Relaxed crystal structures

Ba5Sb4 (Cmce), relaxed in r2SCAN:
{"group": "Cmce", "cell": {"a": 17.939, "b": 9.117, "c": 9.163}, "sites": [["Ba", "4a", 0, 0, 0], ["Ba", "16g", 0.1464, 0.1687, 0.3355], ["Sb", "8d", 0.198, 0, 0], ["Sb", "8f", 0, 0.1125, 0.6122]]}

Ge3Te4 (Fd-3m), relaxed in r2SCAN:
{"group": "Fd-3m", "origin": 2, "cell": {"a": 11.991}, "sites": [["Ge", "8a", 0.125, 0.125, 0.125], ["Ge", "16d", 0.5, 0.5, 0.5], ["Te", "32e", 0.2533, 0.2533, 0.2533]]}
